Relaxed crystal structures

Tl2Ge2Te3 (R-3m), relaxed in r2SCAN+rVV10:
{"group": "R-3m", "cell": {"a": 4.331, "c": 38.308}, "sites": [["Te", "3a", 0, 0, 0], ["Tl", "6c", 0, 0, 0.1357], ["Ge", "6c", 0, 0, 0.2906], ["Te", "6c", 0, 0, 0.4187]]}

Ge5Te2 (P-4m2), relaxed in r2SCAN+rVV10:
{"group": "P-4m2", "cell": {"a": 4.025, "c": 11.723}, "sites": [["Ge", "1a", 0, 0, 0], ["Ge", "2g", 0, 0.5, 0.1203], ["Ge", "2f", 0.5, 0.5, 0.2397], ["Te", "2g", 0, 0.5, 0.6184]]}

Tl2Sn2Te3 (C2/m), relaxed in r2SCAN+rVV10:
{"group": "C2/m", "cell": {"a": 15.012, "b": 4.517, "c": 6.968, "beta": 92.55}, "sites": [["Tl", "4i", 0.1041, 0.5, 0.9233], ["Sn", "4i", 0.1324, 0, 0.3637], ["Te", "4i", 0.2252, 0, 0.7376], ["Te", "2d", 0, 0.5, 0.5]]}

Tl3AsTe3 (P1), relaxed in r2SCAN+rVV10:
{"group": "P1", "cell": {"a": 7.549, "b": 4.604, "c": 6.983, "alpha": 90.49, "beta": 91.31, "gamma": 102.25}, "sites": [["Tl", "1a", 0.208, 0.604, 0.923], ["Tl", "1a", 0.8175, 0.1826, 0.0863], ["Tl", "1a", 0.7706, 0.8087, 0.6484], ["As", "1a", 0.3114, 0.1342, 0.3858], ["Te", "1a", 0.4524, 0.1711, 0.7337], ["Te", "1a", 0.552, 0.5832, 0.2281], ["Te", "1a", 0.0479, 0.4093, 0.4562]]}

Tl2Ge2Te3 (C2), relaxed in r2SCAN+rVV10:
{"group": "C2", "cell": {"a": 14.338, "b": 4.495, "c": 6.986, "beta": 92.41}, "sites": [["Tl", "4c", 0.1068, 0.5, 0.9246], ["Ge", "4c", 0.1341, 0.0643, 0.3816], ["Te", "4c", 0.2284, -0.0219, 0.7245], ["Te", "2b", 0, 0.4683, 0.5]]}

Na2Te5 (P-1), relaxed in r2SCAN+rVV10:
{"group": "P-1", "cell": {"a": 5.713, "b": 8.75, "c": 6.793, "alpha": 132.52, "beta": 78.47, "gamma": 81.76}, "sites": [["Te", "1a", 0, 0, 0], ["Te", "2i", 0.2152, 0.3544, 0.1771], ["Te", "2i", 0.2823, 0.9161, 0.2673], ["Na", "2i", 0.6122, 0.6331, 0.3553]]}

GeSi4Te2 (R-3m), relaxed in r2SCAN:
{"group": "R-3m", "cell": {"a": 3.988, "c": 37.278}, "sites": [["Ge", "3a", 0, 0, 0], ["Si", "6c", 0, 0, 0.2177], ["Te", "6c", 0, 0, 0.286], ["Si", "6c", 0, 0, 0.4683]]}

Tl3SbTe3 (P1), relaxed in r2SCAN+rVV10:
{"group": "P1", "cell": {"a": 7.963, "b": 4.506, "c": 7.024, "alpha": 89.76, "beta": 93.04, "gamma": 105.84}, "sites": [["Tl", "1a", 0.208, 0.604, 0.923], ["Tl", "1a", 0.7896, 0.3772, 0.0795], ["Tl", "1a", 0.7554, 0.8736, 0.6649], ["Sb", "1a", 0.2829, 0.1612, 0.3708], ["Te", "1a", 0.4415, 0.2125, 0.7385], ["Te", "1a", 0.5474, 0.752, 0.2508], ["Te", "1a", 0.0336, 0.5065, 0.4658]]}

Hg2Sb2Te3 (R-3m), relaxed in r2SCAN+rVV10:
{"group": "R-3m", "cell": {"a": 4.407, "c": 38.146}, "sites": [["Te", "3a", 0, 0, 0], ["Hg", "6c", 0, 0, 0.1472], ["Sb", "6c", 0, 0, 0.2842], ["Te", "6c", 0, 0, 0.4262]]}
